Relaxed structures: Fm-3m CaF2(110) on Pnma NaMgF3(001)

2 cells of CaF2(110) on 1 of NaMgF3(001), with [001] along [100]; the film is strained by +0.3% and −1.6% in the plane and +0.8% along its normal. The learned potential PET-MAD placed the film on the substrate, for up to three pairs of terminations. DFT then relaxed up to 6 Å on each side of the interface, with the rest of the substrate held and the rest of the film rigid, and the same atoms of each slab alone.

The interface (20 Ca, 82 F, 14 Mg and 14 Na atoms), relaxed in r2SCAN+rVV10:
130
Lattice="5.4421 0 0 0 7.5526 0 0 0 50.4" pbc="T T F"
F 1.721 0.077 6.579
F 1.722 3.705 6.581
F 5.167 5.665 6.905
Na 2.756 5.667 7.084
Na 2.773 1.891 7.35
F 5.143 1.89 7.499
Mg 0.093 3.841 7.531
Mg 0.093 7.49 7.531
F 3.807 4.049 8.489
F 3.809 7.284 8.49
F 0.989 4.088 9.201
F 0.989 7.242 9.2
F 2.502 1.889 9.605
Mg 2.701 0.003 10.12
Mg 2.701 3.776 10.119
Na 5.118 5.665 10.122
Na 0.245 1.887 10.196
F 2.881 5.666 10.607
F 4.317 0.378 11.198
F 4.317 3.399 11.196
F 1.62 0.381 11.743
F 1.62 3.396 11.743
F 0.173 5.664 12.282
Na 3.017 1.888 12.717
Mg 0 0 12.791
Mg 0 3.776 12.791
Na 2.425 5.664 12.865
F 5.269 1.888 13.3
F 3.822 4.157 13.84
F 3.822 7.172 13.84
F 1.101 4.157 14.377
F 1.101 7.172 14.377
F 2.548 1.888 14.916
Mg 2.721 0 15.426
Mg 2.721 3.776 15.426
Na 5.146 5.664 15.351
Na 0.296 1.888 15.5
F 2.894 5.664 15.935
F 4.341 0.381 16.474
F 4.341 3.396 16.474
F 1.62 0.381 17.012
F 1.62 3.396 17.012
F 0.173 5.664 17.551
Na 3.017 1.888 17.986
Mg 0 0 18.06
Mg 0 3.776 18.06
Na 2.425 5.664 18.134
F 5.269 1.888 18.569
F 3.808 4.159 19.096
F 3.808 7.171 19.097
F 1.119 4.15 19.668
F 1.12 7.18 19.668
F 2.555 1.889 20.257
Na 5.176 5.666 20.639
Na 0.332 1.89 20.708
Mg 2.748 3.788 20.74
Mg 2.748 7.543 20.74
F 2.943 5.666 21.282
F 4.487 0.296 21.591
F 4.485 3.482 21.592
F 1.711 0.262 22.413
F 1.709 3.518 22.411
Mg 5.388 0.054 23.237
Mg 5.388 3.727 23.236
F 0.246 5.667 23.188
Na 2.591 5.671 23.679
F 0.195 1.891 23.756
Na 2.572 1.894 23.925
F 3.798 3.856 24.284
F 3.799 7.485 24.285
F 2.463 1.899 26.229
F 2.467 5.676 26.242
F 5.151 5.676 26.41
Ca 3.842 0.001 26.543
F 5.102 1.9 26.512
Ca 3.841 3.799 26.542
Ca 1.11 5.677 28.249
F 2.468 0.016 28.323
Ca 1.101 1.901 28.267
F 2.468 3.785 28.323
F 5.202 3.81 28.381
F 5.202 7.544 28.381
F 2.462 1.901 30.242
F 2.46 5.677 30.234
Ca 3.834 0.011 30.274
F 5.201 1.901 30.251
Ca 3.834 3.792 30.274
F 5.202 5.677 30.264
F 2.481 0.013 32.179
F 5.18 0.012 32.179
Ca 1.11 1.901 32.179
F 2.481 3.789 32.179
F 5.18 3.789 32.179
Ca 1.11 5.678 32.179
Ca 3.831 0.013 34.113
F 2.459 1.901 34.113
F 5.202 1.901 34.112
Ca 3.831 3.79 34.113
F 2.459 5.677 34.113
F 5.202 5.677 34.112
F 2.481 0.013 36.046
F 5.18 0.012 36.046
Ca 1.11 1.901 36.047
F 2.481 3.789 36.046
F 5.18 3.789 36.046
Ca 1.11 5.678 36.047
Ca 3.831 0.013 37.98
F 2.459 1.901 37.98
F 5.202 1.901 37.98
Ca 3.831 3.79 37.98
F 2.459 5.677 37.98
F 5.202 5.677 37.98
F 2.484 0.011 39.924
F 5.181 0.011 39.924
Ca 1.111 1.901 39.891
F 2.484 3.788 39.924
F 5.181 3.788 39.924
Ca 1.111 5.677 39.891
F 2.465 1.899 41.823
F 5.192 1.898 41.824
F 2.465 5.675 41.823
F 5.192 5.674 41.824
Ca 3.83 0.01 41.928
Ca 3.83 3.787 41.928
Ca 1.109 1.898 43.611
Ca 1.109 5.674 43.611
F 2.409 0.01 43.799
F 5.253 0.009 43.803
F 2.409 3.786 43.799
F 5.253 3.785 43.803

The strained slab of Fm-3m CaF2(110) alone (20 Ca and 40 F atoms), relaxed in r2SCAN+rVV10:
60
Lattice="5.4421 0 0 0 7.5526 0 0 0 30.72" pbc="T T F"
F 2.524 1.903 6.659
F 5.131 1.903 6.659
F 2.524 5.68 6.659
F 5.131 5.68 6.659
Ca 3.827 0.015 6.83
Ca 3.827 3.791 6.83
Ca 1.106 1.904 8.523
Ca 1.106 5.68 8.523
F 2.469 0.016 8.624
F 5.185 0.016 8.624
F 2.469 3.792 8.624
F 5.185 3.792 8.624
F 2.456 1.904 10.523
F 5.199 1.904 10.523
F 2.456 5.681 10.523
F 5.199 5.681 10.523
Ca 3.827 0.017 10.556
Ca 3.827 3.793 10.556
F 2.476 0.017 12.46
F 5.176 0.017 12.46
Ca 1.105 1.906 12.46
F 2.476 3.793 12.46
F 5.176 3.793 12.46
Ca 1.105 5.682 12.46
Ca 3.826 0.018 14.394
F 2.455 1.905 14.394
F 5.197 1.905 14.393
Ca 3.826 3.794 14.394
F 2.455 5.681 14.394
F 5.197 5.681 14.393
F 2.476 0.017 16.327
F 5.176 0.017 16.327
Ca 1.105 1.906 16.328
F 2.476 3.793 16.327
F 5.176 3.793 16.327
Ca 1.105 5.682 16.328
Ca 3.826 0.018 18.261
F 2.455 1.905 18.261
F 5.197 1.905 18.261
Ca 3.826 3.794 18.261
F 2.455 5.681 18.261
F 5.197 5.681 18.261
F 2.479 0.016 20.205
F 5.176 0.016 20.205
Ca 1.106 1.905 20.171
F 2.479 3.792 20.205
F 5.176 3.792 20.205
Ca 1.106 5.681 20.171
F 2.461 1.903 22.104
F 5.188 1.902 22.105
F 2.461 5.679 22.104
F 5.188 5.679 22.105
Ca 3.825 0.015 22.209
Ca 3.825 3.791 22.209
Ca 1.105 1.902 23.892
Ca 1.105 5.678 23.892
F 2.404 0.014 24.08
F 5.249 0.013 24.084
F 2.404 3.791 24.08
F 5.249 3.789 24.084
